Relaxed structures: C2/c LaNbO4(110) on R-3 TiNb3O6(11-20)

2 cells of LaNbO4(110) on 1 of TiNb3O6(11-20), with [1-10] along [1-10-1]; the film is strained by +4.2% and −4.7% in the plane and +1.0% along its normal. The learned potential PET-MAD placed the film on the substrate, for up to three pairs of terminations. DFT then relaxed up to 6 Å on each side of the interface, with the rest of the substrate held and the rest of the film rigid, and the same atoms of each slab alone.

The interface (16 La, 52 Nb, 136 O and 12 Ti atoms), relaxed in r2SCAN+rVV10:
216
Lattice="6.6211 0 0 -2.814 9.9192 0 0 0 60.48" pbc="T T F"
O 2.512 0.909 7.642
O 1.617 8.69 7.916
Nb -0.182 9.089 8.526
O 5.279 1.693 8.813
Nb 3.208 1.742 9.237
O -2.184 9.149 9.285
Nb 2.32 9.608 9.451
O -0.492 7.216 9.608
O 1.321 2.225 9.905
Ti -0.485 2.444 10.37
Ti 4.434 7.396 10.444
O 2.553 7.796 10.489
Nb 1.523 0.353 10.879
O 4.136 2.78 10.864
Nb 0.635 8.173 11.121
O 6 0.802 11.253
O 4.378 5.816 11.44
O -0.228 3.726 11.749
O -1.42 8.397 11.834
Nb 3.983 0.871 11.862
O 2.092 1.29 12.598
Nb 4.492 4.095 12.55
O 0.537 6.533 12.653
O 1.296 9.048 12.923
O 2.55 4.132 13.246
Nb -1.512 6.695 13.266
Nb 0.425 4.649 13.481
O 4.376 2.223 13.586
O 3.193 7.095 13.834
Ti 2.365 2.249 14.183
Ti 1.442 7.67 14.183
O 0.615 2.825 14.532
O -0.58 7.708 14.781
Nb 3.376 5.268 14.871
Nb 5.327 3.217 15.13
O 1.246 5.788 15.116
O 2.501 0.842 15.414
O 3.274 3.381 15.713
Nb -0.699 5.839 15.818
O 1.723 8.639 15.763
Nb -0.212 9.04 16.5
O 5.251 1.579 16.605
O 3.988 6.239 16.555
O -0.597 4.118 16.904
Nb 3.197 1.743 17.189
O -2.157 9.091 17.203
Nb 2.335 9.611 17.447
O -0.33 7.17 17.538
O 1.289 2.135 17.786
Ti -0.461 2.71 18.135
Ti 4.268 7.209 18.135
O 2.518 7.784 18.484
O 4.138 2.749 18.733
Nb 1.473 0.308 18.823
O 5.964 0.829 19.067
Nb 0.61 8.176 19.081
O 4.404 5.801 19.366
O -0.181 3.68 19.715
O -1.444 8.341 19.665
Nb 4.019 0.879 19.77
O 2.084 1.28 20.507
Nb 4.506 4.08 20.452
O 0.533 6.538 20.557
O 1.306 9.078 20.856
Nb -1.52 6.703 21.141
O 2.561 4.131 21.155
Nb 0.431 4.651 21.399
O 4.387 2.211 21.489
O 3.193 7.095 21.738
Ti 2.365 2.249 22.087
Ti 1.442 7.67 22.087
O 0.615 2.825 22.436
O -0.58 7.708 22.685
Nb 3.376 5.268 22.775
Nb 5.327 3.217 23.033
O 1.246 5.788 23.019
O 2.501 0.842 23.318
O 3.274 3.381 23.617
Nb -0.699 5.839 23.722
O 1.723 8.639 23.667
Nb -0.212 9.04 24.404
O 5.251 1.579 24.509
O 3.988 6.239 24.459
O -0.597 4.118 24.808
Nb 3.197 1.743 25.093
O -2.157 9.091 25.107
O -0.33 7.17 25.441
Nb 2.335 9.611 25.351
O 1.289 2.135 25.69
Ti -0.461 2.71 26.039
Ti 4.268 7.209 26.039
O 2.521 7.786 26.386
O 4.139 2.747 26.628
Nb 1.471 0.312 26.741
O 5.968 0.83 26.972
Nb 0.599 8.181 26.969
O 4.408 5.829 27.291
O -0.166 3.678 27.606
O -1.439 8.35 27.573
Nb 4.02 0.87 27.676
Nb 4.542 4.09 28.326
O 0.548 6.503 28.404
O 2.122 1.225 28.471
O 1.326 9.081 28.772
O 2.535 4.105 28.985
Nb -1.542 6.717 29.108
O 4.391 2.183 29.341
Nb 0.407 4.623 29.322
O 3.184 7.14 29.773
Ti 1.298 7.508 29.799
Ti 2.407 2.476 29.89
O 0.626 2.762 30.309
O -0.402 7.675 30.599
Nb 3.403 5.278 30.723
Nb 5.365 3.203 30.918
O 1.275 5.742 30.904
O 3.306 3.252 31.434
Nb -0.705 5.825 31.754
O 3.977 5.965 32.417
O -0.642 4.002 32.577
O -0.374 6.731 33.523
O 0.454 1.204 33.746
La 3.109 8.962 34.085
La 4.08 3.91 34.179
O 0.775 9.22 34.475
O 3.186 1.842 34.745
O 1.808 4.082 34.685
O 2 6.961 34.898
Nb 1.006 2.388 35.065
Nb -0.027 7.641 35.114
O -1.823 8.235 35.409
O -0.658 3.148 35.508
O 5.505 0.196 36.036
O 4.02 5.185 36.067
Nb 3.726 0.815 36.261
Nb 2.281 5.812 36.431
O 1.492 1.483 36.705
O 0.173 6.474 36.67
O 0.158 9.177 37.11
O 4.096 2.157 37.486
O 1.505 4.397 37.45
La -0.916 4.292 37.626
O 2.754 7.172 37.602
La -2.312 9.236 37.633
La 2.285 2.75 38.977
La 0.882 7.711 39.001
O 3.853 4.866 39.056
O 2.446 9.826 39.056
O -0.169 2.819 39.456
O -1.576 7.778 39.456
O 1.191 0.586 39.81
O -0.216 5.545 39.81
Nb 5.645 1.262 40.259
Nb 4.238 6.221 40.259
O 3.942 1.905 40.571
O 2.535 6.865 40.571
O 1.915 3.894 41.09
O 0.508 8.854 41.09
Nb 0.211 4.543 41.399
Nb -1.196 9.503 41.399
O 6.074 0.26 41.849
O 4.667 5.219 41.849
O -0.597 2.986 42.203
O -2.004 7.946 42.203
O 2.002 0.936 42.604
O 0.595 5.896 42.604
La 3.559 3.043 42.673
La 2.152 8.002 42.673
La 0.148 1.508 44.025
La -1.259 6.468 44.025
O 1.702 3.611 44.095
O 0.295 8.57 44.095
O 4.301 1.563 44.494
O 2.894 6.523 44.494
O 4.253 4.29 44.849
O 2.846 9.25 44.849
Nb 3.494 0.007 45.298
Nb 2.087 4.966 45.298
O 1.791 0.65 45.61
O 0.384 5.61 45.61
O -0.236 2.639 46.129
O -1.643 7.599 46.129
Nb 4.681 3.288 46.438
Nb 3.274 8.247 46.438
O 2.516 3.964 46.888
O 1.109 8.924 46.888
O 3.873 1.731 47.242
O 2.466 6.69 47.242
O 5.064 4.641 47.643
O 3.658 9.6 47.643
La 1.408 1.788 47.712
La 0 6.747 47.712
La 4.591 0.286 49.073
O -0.473 2.341 49.126
La 3.184 5.245 49.073
O -1.88 7.3 49.126
O 2.193 0.223 49.358
O 0.786 5.183 49.358
O 2.134 3.057 50.012
O 0.727 8.017 50.012
Nb -0.012 3.713 50.262
Nb -1.419 8.672 50.262
O 4.957 4.57 50.643
O 3.55 9.53 50.643
O 4.214 1.397 51.278
O 2.807 6.357 51.278
Nb 2.595 2.285 51.755
Nb 1.188 7.245 51.755
O 0.332 2.892 51.916
O -1.075 7.852 51.916
O 1.73 0.832 52.544
O 0.323 5.791 52.544
La 6.024 0.682 52.571
La 4.617 5.641 52.571
O 3.292 3.535 52.893
O 1.885 8.495 52.893

The strained slab of C2/c LaNbO4(110) alone (16 La, 16 Nb and 64 O atoms), relaxed in r2SCAN+rVV10:
96
Lattice="6.6211 0 0 -2.814 9.9192 0 0 0 33.6" pbc="T T F"
O 0.448 1.003 7.23
O -0.959 5.961 7.229
O 1.988 3.706 7.604
La 4.319 3.857 7.577
O 0.581 8.663 7.597
La 2.912 8.817 7.575
O 3.351 1.624 8.228
O 1.945 6.585 8.227
Nb 1.142 2.233 8.39
Nb -0.265 7.192 8.387
O -0.491 3.113 8.867
O -1.897 8.073 8.865
O 3.976 4.951 9.503
O 2.568 9.909 9.503
Nb 3.709 0.809 9.888
Nb 2.302 5.769 9.887
O 1.575 1.437 10.14
O 0.168 6.397 10.138
O 1.533 4.272 10.774
O 0.126 9.232 10.774
O 4.185 2.177 11.024
O 2.777 7.136 11.024
La -0.876 4.23 11.063
La -2.283 9.189 11.062
La 2.298 2.733 12.453
O 3.875 4.842 12.508
La 0.891 7.693 12.453
O 2.468 9.802 12.508
O -0.147 2.795 12.907
O -1.554 7.755 12.907
O 1.213 0.562 13.261
O -0.194 5.522 13.261
Nb 5.667 1.238 13.711
Nb 4.26 6.198 13.711
O 3.964 1.882 14.023
O 2.557 6.841 14.023
O 1.937 3.871 14.541
O 0.53 8.83 14.541
Nb 0.233 4.519 14.85
Nb -1.174 9.479 14.85
O 6.096 0.236 15.3
O 4.689 5.196 15.3
O -0.575 2.962 15.655
O -1.982 7.922 15.655
O 2.024 0.913 16.055
La 3.581 3.019 16.125
O 0.617 5.872 16.055
La 2.174 7.979 16.125
La 0.17 1.484 17.477
O 1.724 3.587 17.547
La -1.237 6.444 17.477
O 0.317 8.547 17.547
O 4.323 1.54 17.946
O 2.916 6.499 17.946
O 4.276 4.266 18.3
O 2.869 9.226 18.3
Nb 2.109 4.943 18.75
Nb 0.702 9.902 18.75
O 1.813 0.627 19.061
O 0.406 5.586 19.061
O -0.214 2.615 19.58
O -1.621 7.575 19.58
Nb 4.702 3.264 19.889
Nb 3.296 8.224 19.889
O 2.538 3.94 20.339
O 1.131 8.9 20.339
O 3.895 1.707 20.694
O 2.488 6.667 20.694
O 5.087 4.617 21.094
O 3.68 9.577 21.094
La 1.43 1.764 21.164
La 0.023 6.723 21.164
La 4.614 0.262 22.524
La 3.207 5.222 22.524
O -0.451 2.317 22.578
O -1.858 7.277 22.578
O 2.215 0.199 22.809
O 0.808 5.159 22.809
O 2.156 3.034 23.464
O 0.749 7.993 23.464
Nb 0.009 3.689 23.714
Nb -1.397 8.649 23.714
O 4.979 4.546 24.094
O 3.572 9.506 24.094
O 4.236 1.373 24.73
O 2.829 6.333 24.73
Nb 2.617 2.262 25.207
Nb 1.21 7.221 25.207
O 0.354 2.869 25.367
O -1.053 7.828 25.367
La 6.046 0.658 26.023
O 1.752 0.808 25.995
La 4.638 5.618 26.023
O 0.345 5.768 25.995
O 3.314 3.512 26.344
O 1.907 8.471 26.344
